Relaxed point defects in GeN2 (Pa-3)

Each is one defect in a periodic cell, named by the atoms that it adds and removes. Nearby atoms may have rearranged, and its site needn't be the most stable one. Unless it was free, the lattice is the bulk crystal's, which may come from another functional.

N in place of one Ge atom (Ge35N73, charge -1), loosely relaxed in r2SCAN:
108
Lattice="0 -4.6783 -9.3565 -9.3565 0 4.6783 -4.6783 9.3565 0" pbc="T T T"
N -2.738 -2.769 -7.449
N -4.251 -0.436 -7.429
N -4.22 4.228 -7.335
Ge -4.665 2.38 -7.053
Ge -6.991 4.663 -7.052
Ge -4.672 -2.345 -7.017
Ge -2.334 -0.012 -7.022
N -5.102 -4.26 -6.594
N -6.585 -1.911 -6.609
N -1.901 -1.935 -6.613
N -5.087 0.416 -6.599
N -6.596 2.748 -6.589
N -5.074 5.074 -6.571
N -7.394 -4.192 -5.121
N -8.903 -1.917 -5.146
N -4.245 -1.922 -5.095
N -7.439 0.412 -5.097
N -2.748 0.411 -5.095
N -4.259 2.745 -5.083
N -8.947 2.752 -5.093
N -7.437 5.092 -5.099
Ge -2.326 -2.351 -4.668
Ge -6.994 -2.322 -4.683
Ge -9.362 -0.007 -4.681
Ge -4.668 0.003 -4.684
Ge -11.753 2.346 -4.695
Ge -7.016 2.337 -4.681
Ge -2.345 2.337 -4.686
Ge -9.358 4.679 -4.681
Ge -4.678 4.673 -4.661
N -9.67 -2.888 -4.406
N -5.084 -2.754 -4.254
N -11.258 -0.47 -4.263
N -6.594 -0.419 -4.26
N -9.793 1.917 -4.262
N -11.333 4.287 -4.278
N -6.609 4.252 -4.25
N -1.912 -0.423 -4.25
N -5.095 1.911 -4.249
N -5.095 6.603 -4.223
N -7.437 -2.757 -2.759
N -8.942 -0.449 -2.762
N -4.261 -0.423 -2.756
N -12.103 1.901 -2.763
N -7.443 1.909 -2.759
N -2.751 1.908 -2.759
N -4.265 4.244 -2.754
N -8.95 4.26 -2.763
N -7.435 6.602 -2.75
Ge -9.365 2.334 -2.351
Ge -9.331 -2.388 -2.299
Ge -7.018 -0.01 -2.339
Ge -2.34 -0.01 -2.305
Ge -4.683 2.329 -2.342
Ge -11.743 4.663 -2.345
Ge -7.018 4.675 -2.331
Ge -9.357 7.013 -2.329
Ge -4.667 7.021 -2.272
N -6.606 -1.922 -1.916
N -9.772 0.396 -1.923
N -5.108 0.412 -1.923
N -11.264 2.74 -1.926
N -6.607 2.745 -1.921
N -1.918 2.751 -1.926
N -9.792 5.092 -1.926
N -5.112 5.07 -1.919
N -6.597 7.44 -1.912
N -4.215 7.316 -0.458
N -8.938 -1.923 -0.394
N -7.444 0.415 -0.417
N -2.793 0.396 -0.399
N -4.265 2.747 -0.421
N -8.937 2.757 -0.435
N -12.111 5.103 -0.4
N -7.437 5.103 -0.419
N -2.742 5.051 -0.418
N -8.944 7.43 -0.423
Ge -9.359 0 0.005
Ge -4.696 -0.013 0.008
Ge -7.02 2.341 -0.001
Ge -2.367 2.302 -0.025
Ge -9.354 4.685 -0.01
Ge -4.68 4.675 0.002
Ge -11.695 7.007 0.014
Ge -6.978 7.057 0.013
N -6.609 -0.422 0.423
N -9.774 1.923 0.403
N -5.104 1.916 0.42
N -6.608 4.248 0.416
N -11.271 4.256 0.427
N -9.777 6.595 0.417
N -5.077 6.563 0.407
N -6.685 8.921 0.448
N -7.427 1.93 1.911
N -8.933 4.271 1.91
N -12.107 6.599 1.912
N -7.434 6.59 1.928
N -8.948 8.936 1.929
N -8.94 -0.389 1.977
Ge -7.028 0.004 2.345
Ge -9.341 2.37 2.303
Ge -11.699 4.677 2.346
Ge -7.004 4.684 2.331
Ge -9.356 7.022 2.339
N -9.75 0.488 2.749
N -9.774 5.095 2.758
N -11.271 7.438 2.751
N -9.31 0.45 4.531

N in place of one Ge atom (Ge35N73, charge -3), loosely relaxed in r2SCAN:
108
Lattice="0 -4.6783 -9.3565 -9.3565 0 4.6783 -4.6783 9.3565 0" pbc="T T T"
N -2.757 -2.77 -7.431
N -4.263 -0.419 -7.433
N -4.19 4.216 -7.263
Ge -4.684 -2.344 -7.022
Ge -2.339 -0.004 -7.038
Ge -4.656 2.356 -7.008
Ge -6.991 4.69 -6.967
N -5.061 -4.261 -6.622
N -6.608 -1.907 -6.613
N -1.929 -1.926 -6.593
N -5.102 0.42 -6.6
N -6.603 2.74 -6.586
N -5.066 5.07 -6.557
N -7.35 -4.219 -5.148
N -8.973 -1.894 -5.087
N -4.261 -1.921 -5.099
N -7.442 0.424 -5.107
N -2.768 0.42 -5.113
N -4.272 2.746 -5.084
N -8.932 2.759 -5.104
N -7.435 5.103 -5.084
Ge -7.065 -2.396 -4.702
Ge -2.336 -2.314 -4.675
Ge -9.376 -0.004 -4.685
Ge -4.69 -0.006 -4.681
Ge -7.017 2.329 -4.674
Ge -11.732 2.38 -4.68
Ge -9.367 4.687 -4.684
Ge -4.67 4.688 -4.661
N -5.09 -2.752 -4.254
N -11.293 -0.415 -4.272
N -6.616 -0.436 -4.279
N -1.938 -0.419 -4.269
N -9.782 1.93 -4.269
N -11.256 4.28 -4.284
N -6.605 4.255 -4.251
N -5.098 6.617 -4.251
N -9.837 -2.637 -4.223
N -5.104 1.917 -4.242
N -7.438 -2.756 -2.764
N -8.933 -0.401 -2.758
N -4.285 -0.413 -2.78
N -12.104 1.921 -2.759
N -7.447 1.929 -2.764
N -2.773 1.98 -2.815
N -8.934 4.27 -2.754
N -4.275 4.269 -2.761
N -7.436 6.606 -2.75
Ge -9.371 -2.356 -2.398
Ge -4.68 -2.326 -2.353
Ge -7.033 -0.003 -2.36
Ge -11.723 4.689 -2.365
Ge -2.337 0.065 -2.277
Ge -9.364 2.345 -2.349
Ge -4.669 2.33 -2.327
Ge -7.018 4.677 -2.348
Ge -4.684 7.059 -2.313
N -5.159 0.412 -1.968
N -1.939 2.795 -1.952
N -6.606 -1.917 -1.926
N -9.775 0.426 -1.923
N -11.268 2.763 -1.925
N -6.609 2.762 -1.926
N -9.781 5.106 -1.924
N -5.12 5.103 -1.934
N -6.608 7.452 -1.911
N -2.953 0.596 -0.587
N -8.948 -1.918 -0.441
N -7.433 0.424 -0.427
N -8.945 2.769 -0.442
N -4.298 2.805 -0.417
N -12.104 5.13 -0.408
N -7.455 5.089 -0.423
N -2.761 5.114 -0.418
N -4.261 7.309 -0.424
N -8.922 7.445 -0.42
Ge -9.367 0.004 0.003
Ge -4.633 0.048 -0.043
Ge -7.032 2.338 -0.001
Ge -2.322 2.27 -0.031
Ge -11.698 2.352 -0.008
Ge -9.377 4.68 0.002
Ge -4.681 4.66 -0.011
Ge -11.706 7.041 -0.002
Ge -7.011 6.956 -0.021
N -5.143 9.038 0.209
N -6.589 -0.405 0.42
N -9.779 1.941 0.395
N -5.123 1.955 0.417
N -11.277 4.282 0.42
N -6.622 4.252 0.416
N -5.07 6.521 0.4
N -9.769 6.614 0.413
N -6.216 8.71 0.579
N -8.973 -0.388 1.903
N -7.45 1.935 1.906
N -8.945 4.265 1.918
N -12.114 6.618 1.913
N -7.44 6.599 1.923
N -8.893 8.945 1.896
Ge -11.704 4.693 2.346
Ge -7.028 4.669 2.338
Ge -9.363 7.034 2.332
Ge -7.053 0.023 2.382
Ge -9.385 2.297 2.364
N -9.841 0.474 2.645
N -9.78 5.119 2.744
N -11.28 7.454 2.755

N in place of one Ge atom (Ge35N73, charge -5), loosely relaxed in r2SCAN:
108
Lattice="0 -4.6783 -9.3565 -9.3565 0 4.6783 -4.6783 9.3565 0" pbc="T T T"
N -2.8 -2.782 -7.378
N -4.244 -0.43 -7.438
N -4.21 4.152 -7.212
Ge -6.988 4.647 -7.056
Ge -4.676 -2.365 -7.013
Ge -2.329 -0.007 -7.036
Ge -4.665 2.349 -7.036
N -6.541 -1.911 -6.661
N -5.102 -4.283 -6.616
N -1.959 -1.922 -6.566
N -5.085 0.413 -6.606
N -6.595 2.733 -6.592
N -5.073 5.013 -6.496
N -8.747 -1.695 -5.314
N -7.285 -4.195 -5.178
N -4.259 -1.92 -5.078
N -2.754 0.413 -5.11
N -7.381 0.471 -5.09
N -8.926 2.746 -5.104
N -4.25 2.721 -5.061
N -7.434 5.084 -5.09
Ge -7.101 -2.359 -4.735
Ge -2.336 -2.338 -4.67
Ge -9.323 -0.049 -4.716
Ge -4.671 -0.012 -4.676
Ge -7.001 2.337 -4.682
Ge -11.75 2.375 -4.701
Ge -9.362 4.681 -4.689
Ge -4.669 4.661 -4.65
N -9.474 -4.088 -4.387
N -11.245 -0.413 -4.254
N -6.576 -0.411 -4.267
N -1.923 -0.43 -4.274
N -9.773 1.91 -4.276
N -11.254 4.284 -4.295
N -5.096 -2.748 -4.245
N -5.082 1.901 -4.223
N -6.612 4.248 -4.235
N -5.093 6.604 -4.221
N -9.967 -3.087 -4.002
N -7.445 -2.777 -2.778
N -8.924 -0.42 -2.76
N -4.243 -0.423 -2.762
N -12.096 1.906 -2.767
N -7.432 1.918 -2.762
N -2.763 1.926 -2.769
N -8.93 4.26 -2.76
N -4.261 4.251 -2.75
N -7.427 6.596 -2.757
Ge -4.686 -2.343 -2.353
Ge -7.015 -0.012 -2.36
Ge -9.36 2.336 -2.366
Ge -11.755 4.661 -2.384
Ge -9.358 -2.375 -2.299
Ge -2.27 0.01 -2.307
Ge -4.667 2.323 -2.336
Ge -7.012 4.681 -2.334
Ge -4.66 7.065 -2.278
N -6.613 -1.935 -1.936
N -9.764 0.416 -1.926
N -5.103 0.405 -1.935
N -11.26 2.747 -1.934
N -6.598 2.752 -1.92
N -1.925 2.772 -1.947
N -9.788 5.088 -1.934
N -5.102 5.085 -1.923
N -6.591 7.433 -1.92
N -8.935 2.764 -0.46
N -8.964 7.414 -0.456
N -4.222 7.36 -0.454
N -8.939 -1.938 -0.412
N -2.802 0.343 -0.411
N -7.423 0.417 -0.443
N -4.263 2.749 -0.429
N -12.107 5.107 -0.41
N -7.429 5.108 -0.431
N -2.732 5.087 -0.415
Ge -9.355 0.01 -0.002
Ge -4.677 -0.022 -0.01
Ge -11.688 2.335 -0.005
Ge -7.016 2.34 -0.005
Ge -2.338 2.299 -0.007
Ge -9.361 4.685 -0.02
Ge -4.669 4.683 -0.001
Ge -11.699 7.008 -0.002
Ge -6.989 7.041 0.008
N -6.6 -0.423 0.408
N -9.764 1.943 0.391
N -5.102 1.916 0.404
N -11.271 4.26 0.41
N -6.602 4.256 0.407
N -9.787 6.594 0.395
N -5.069 6.568 0.4
N -6.781 8.825 0.475
N -8.941 4.299 1.848
N -8.946 -0.385 1.874
N -7.406 1.932 1.88
N -12.104 6.598 1.905
N -7.43 6.56 1.932
N -8.933 8.927 1.926
Ge -11.682 4.678 2.342
Ge -7.03 4.657 2.347
Ge -9.349 7.023 2.327
Ge -7.043 0.016 2.372
Ge -9.337 2.328 2.399
N -9.816 0.494 2.581
N -9.768 5.121 2.712
N -11.267 7.439 2.74

N in place of one Ge atom (Ge35N73, charge +2, atomic moments summing to 2.2 μB), loosely relaxed in r2SCAN:
108
Lattice="0 -4.6783 -9.3565 -9.3565 0 4.6783 -4.6783 9.3565 0" pbc="T T T"
N -2.72 -2.774 -7.458
N -4.249 -0.421 -7.437
N -4.256 4.23 -7.262
Ge -4.667 -2.338 -7.024
Ge -2.325 -0.009 -7.018
Ge -4.684 2.321 -7.005
Ge -7.024 4.669 -7.004
N -5.109 -4.257 -6.591
N -6.572 -1.911 -6.618
N -1.885 -1.939 -6.619
N -5.087 0.411 -6.599
N -6.601 2.753 -6.597
N -5.094 5.085 -6.615
N -8.882 -1.895 -5.156
N -7.542 -4.188 -5.128
N -4.249 -1.926 -5.102
N -7.438 0.423 -5.1
N -2.745 0.411 -5.088
N -8.96 2.768 -5.094
N -4.264 2.75 -5.073
N -7.444 5.094 -5.095
Ge -2.333 -2.352 -4.679
Ge -6.992 -2.277 -4.689
Ge -9.357 0.003 -4.68
Ge -4.666 0 -4.679
Ge -11.707 2.341 -4.663
Ge -7.025 2.335 -4.678
Ge -2.338 2.338 -4.679
Ge -9.373 4.685 -4.684
Ge -4.674 4.663 -4.623
N -9.605 -2.913 -4.455
N -5.1 -2.757 -4.268
N -11.253 -0.458 -4.257
N -6.589 -0.401 -4.259
N -9.794 1.928 -4.256
N -11.448 4.291 -4.27
N -6.605 4.255 -4.263
N -1.905 -0.422 -4.244
N -5.097 1.91 -4.25
N -5.096 6.597 -4.246
N -7.431 -2.746 -2.761
N -8.94 -0.436 -2.764
N -4.264 -0.428 -2.751
N -12.118 1.913 -2.755
N -7.444 1.915 -2.758
N -8.967 4.261 -2.773
N -7.439 6.598 -2.761
N -2.733 1.894 -2.748
N -4.259 4.244 -2.744
Ge -9.311 -2.355 -2.305
Ge -7.021 0 -2.338
Ge -2.37 -0.03 -2.326
Ge -9.365 2.336 -2.341
Ge -4.68 2.318 -2.338
Ge -11.708 4.692 -2.341
Ge -7.026 4.669 -2.342
Ge -9.365 7.012 -2.336
Ge -4.689 7.015 -2.326
N -6.602 -1.915 -1.913
N -9.773 0.402 -1.921
N -5.096 0.407 -1.912
N -6.603 2.75 -1.922
N -1.903 2.741 -1.922
N -11.282 2.761 -1.923
N -9.792 5.098 -1.929
N -5.101 5.076 -1.914
N -6.599 7.435 -1.919
N -8.934 -1.917 -0.39
N -7.447 0.417 -0.413
N -2.734 0.383 -0.406
N -4.246 2.727 -0.422
N -8.936 2.76 -0.425
N -12.123 5.095 -0.402
N -7.439 5.091 -0.429
N -2.75 5.051 -0.41
N -4.248 7.238 -0.427
N -8.951 7.431 -0.418
Ge -9.36 0.015 0.005
Ge -4.728 -0.019 0.008
Ge -7.017 2.343 -0.007
Ge -2.33 2.304 -0.026
Ge -4.669 4.619 -0.009
Ge -9.365 4.681 -0.007
Ge -11.697 7.004 0.016
Ge -7.029 6.998 -0.01
N -6.612 -0.425 0.417
N -9.771 1.923 0.416
N -5.084 1.903 0.416
N -11.281 4.256 0.427
N -6.598 4.263 0.408
N -9.781 6.597 0.419
N -5.101 6.608 0.42
N -6.753 8.898 0.451
N -7.41 1.932 1.903
N -8.931 4.286 1.904
N -12.126 6.599 1.933
N -7.439 6.596 1.918
N -8.962 8.939 1.928
N -8.913 -0.402 2.024
Ge -7.011 -0.002 2.315
Ge -9.319 2.401 2.299
Ge -11.692 4.674 2.35
Ge -7.008 4.686 2.33
Ge -9.368 7.015 2.343
N -9.773 5.098 2.759
N -11.289 7.439 2.771
N -9.634 0.486 2.876
N -9.127 0.455 4.336

N in place of one Ge atom (Ge35N73, charge -2, atomic moments summing to 0.8 μB), loosely relaxed in r2SCAN:
108
Lattice="0 -4.6783 -9.3565 -9.3565 0 4.6783 -4.6783 9.3565 0" pbc="T T T"
N -2.739 -2.772 -7.446
N -4.244 -0.437 -7.424
N -4.217 4.215 -7.347
Ge -4.659 2.387 -7.055
Ge -6.989 4.65 -7.061
Ge -4.666 -2.352 -7.014
Ge -6.995 0.005 -7.022
Ge -2.329 -0.013 -7.023
N -5.08 -4.258 -6.601
N -6.581 -1.899 -6.616
N -1.894 -1.939 -6.614
N -5.079 0.417 -6.596
N -6.591 2.737 -6.585
N -5.075 5.066 -6.573
N -8.918 -1.903 -5.164
N -7.251 -4.198 -5.136
N -4.23 -1.92 -5.089
N -7.435 0.401 -5.095
N -2.746 0.411 -5.09
N -8.925 2.738 -5.095
N -4.26 2.74 -5.081
N -7.424 5.089 -5.099
Ge -6.997 -2.377 -4.697
Ge -2.318 -2.353 -4.662
Ge -9.363 -0.009 -4.684
Ge -4.674 -0.005 -4.682
Ge -7.013 2.328 -4.682
Ge -2.35 2.341 -4.688
Ge -11.746 2.366 -4.687
Ge -9.34 4.671 -4.675
Ge -4.673 4.674 -4.666
N -9.763 -2.87 -4.481
N -11.262 -0.463 -4.263
N -6.597 -0.441 -4.259
N -9.778 1.909 -4.263
N -11.226 4.274 -4.272
N -5.06 -2.751 -4.24
N -1.912 -0.418 -4.238
N -5.096 1.905 -4.245
N -6.599 4.247 -4.248
N -5.092 6.608 -4.21
N -7.44 -2.767 -2.767
N -8.944 -0.458 -2.762
N -4.27 -0.423 -2.755
N -12.094 1.894 -2.757
N -7.44 1.902 -2.757
N -2.76 1.918 -2.765
N -4.267 4.247 -2.754
N -8.924 4.254 -2.745
N -7.427 6.607 -2.745
Ge -9.359 2.329 -2.35
Ge -11.746 4.649 -2.373
Ge -9.334 -2.41 -2.318
Ge -7.024 -0.022 -2.34
Ge -2.368 -0.005 -2.295
Ge -4.688 2.329 -2.339
Ge -7.014 4.677 -2.329
Ge -9.356 7.006 -2.333
Ge -4.664 7.039 -2.25
N -6.612 -1.93 -1.918
N -9.769 0.389 -1.919
N -5.121 0.411 -1.923
N -11.255 2.732 -1.92
N -6.606 2.742 -1.918
N -1.933 2.771 -1.939
N -9.785 5.087 -1.924
N -5.112 5.073 -1.917
N -6.593 7.446 -1.904
N -8.938 -1.918 -0.386
N -7.447 0.414 -0.404
N -2.822 0.388 -0.394
N -4.27 2.748 -0.421
N -8.937 2.756 -0.43
N -12.109 5.104 -0.407
N -7.435 5.105 -0.418
N -2.741 5.063 -0.417
N -4.214 7.321 -0.441
N -8.957 7.423 -0.431
Ge -9.357 0.002 0.027
Ge -4.699 -0.016 0.012
Ge -7.017 2.341 0.003
Ge -2.363 2.302 -0.027
Ge -9.359 4.691 -0.017
Ge -4.674 4.678 0.006
Ge -11.699 7.008 0.016
Ge -6.986 7.056 0.021
N -6.613 -0.422 0.442
N -9.778 1.926 0.411
N -5.109 1.919 0.422
N -11.273 4.258 0.425
N -6.606 4.25 0.417
N -9.785 6.592 0.416
N -5.076 6.557 0.414
N -6.753 8.882 0.468
N -7.426 1.941 1.908
N -8.932 4.287 1.898
N -12.108 6.607 1.918
N -7.432 6.576 1.936
N -8.934 8.934 1.93
N -8.942 -0.365 2.022
Ge -9.34 2.412 2.293
Ge -11.706 4.686 2.345
Ge -9.352 7.025 2.341
Ge -7.013 0.018 2.402
N -9.779 0.547 2.825
N -9.775 5.103 2.751
N -11.263 7.439 2.757
N -9.512 0.488 4.295

N in place of one Ge atom (Ge35N73, charge -4, atomic moments summing to 0.8 μB), loosely relaxed in r2SCAN:
108
Lattice="0 -4.6783 -9.3565 -9.3565 0 4.6783 -4.6783 9.3565 0" pbc="T T T"
N -2.757 -2.771 -7.426
N -4.258 -0.435 -7.426
N -4.169 4.192 -7.241
Ge -4.678 -2.35 -7.018
Ge -2.339 -0.011 -7.037
Ge -4.658 2.359 -7.022
Ge -6.992 4.677 -6.976
N -5.075 -4.259 -6.617
N -6.604 -1.906 -6.614
N -1.928 -1.926 -6.587
N -5.096 0.411 -6.599
N -6.595 2.722 -6.557
N -5.055 5.068 -6.55
N -7.355 -4.219 -5.149
N -8.971 -1.885 -5.088
N -4.259 -1.924 -5.094
N -7.438 0.419 -5.102
N -2.767 0.419 -5.115
N -4.267 2.746 -5.083
N -8.932 2.755 -5.101
N -7.432 5.099 -5.078
Ge -7.065 -2.399 -4.702
Ge -2.331 -2.318 -4.67
Ge -9.371 -0.003 -4.688
Ge -4.688 -0.006 -4.682
Ge -7.013 2.325 -4.674
Ge -11.733 2.372 -4.694
Ge -9.366 4.684 -4.686
Ge -4.669 4.692 -4.665
N -11.289 -0.423 -4.272
N -6.613 -0.44 -4.274
N -1.939 -0.418 -4.271
N -9.782 1.926 -4.268
N -11.255 4.281 -4.289
N -5.088 -2.755 -4.25
N -9.841 -2.61 -4.22
N -5.097 1.916 -4.24
N -6.602 4.254 -4.241
N -5.096 6.619 -4.247
N -7.444 -2.763 -2.77
N -8.931 -0.402 -2.758
N -4.289 -0.414 -2.783
N -12.098 1.914 -2.764
N -7.445 1.929 -2.764
N -2.771 1.987 -2.819
N -8.931 4.271 -2.756
N -4.271 4.269 -2.762
N -7.431 6.612 -2.744
Ge -9.372 -2.369 -2.399
Ge -7.034 -0.005 -2.361
Ge -9.36 2.346 -2.352
Ge -11.725 4.68 -2.37
Ge -4.681 -2.326 -2.347
Ge -2.335 0.065 -2.276
Ge -4.667 2.329 -2.327
Ge -7.014 4.68 -2.34
Ge -4.676 7.067 -2.302
N -5.165 0.411 -1.972
N -1.937 2.798 -1.953
N -6.611 -1.922 -1.934
N -9.773 0.426 -1.925
N -11.259 2.753 -1.929
N -6.607 2.762 -1.925
N -9.779 5.104 -1.924
N -5.119 5.101 -1.936
N -6.602 7.457 -1.904
N -2.984 0.63 -0.618
N -4.206 7.265 -0.463
N -8.946 -1.918 -0.441
N -7.437 0.428 -0.433
N -8.942 2.773 -0.447
N -4.304 2.815 -0.418
N -12.1 5.132 -0.409
N -7.447 5.096 -0.417
N -2.749 5.103 -0.423
N -8.93 7.445 -0.424
Ge -9.367 0.002 0.001
Ge -4.636 0.044 -0.04
Ge -7.031 2.341 -0.002
Ge -2.323 2.274 -0.025
Ge -11.697 2.352 -0.011
Ge -9.368 4.689 0
Ge -4.676 4.667 -0.005
Ge -11.705 7.041 -0.007
Ge -6.997 6.982 -0.003
N -5.265 9.087 0.212
N -6.593 -0.4 0.414
N -9.778 1.944 0.388
N -5.124 1.96 0.415
N -6.621 4.25 0.421
N -11.272 4.285 0.417
N -5.048 6.514 0.395
N -9.775 6.615 0.41
N -6.317 8.7 0.644
N -8.974 -0.378 1.896
N -7.448 1.938 1.906
N -8.945 4.267 1.916
N -12.109 6.616 1.9
N -7.438 6.586 1.943
N -8.911 8.945 1.9
Ge -11.697 4.696 2.345
Ge -7.027 4.674 2.34
Ge -9.356 7.036 2.328
Ge -7.057 0.023 2.382
Ge -9.383 2.306 2.359
N -9.848 0.496 2.62
N -9.778 5.122 2.742
N -11.272 7.451 2.741
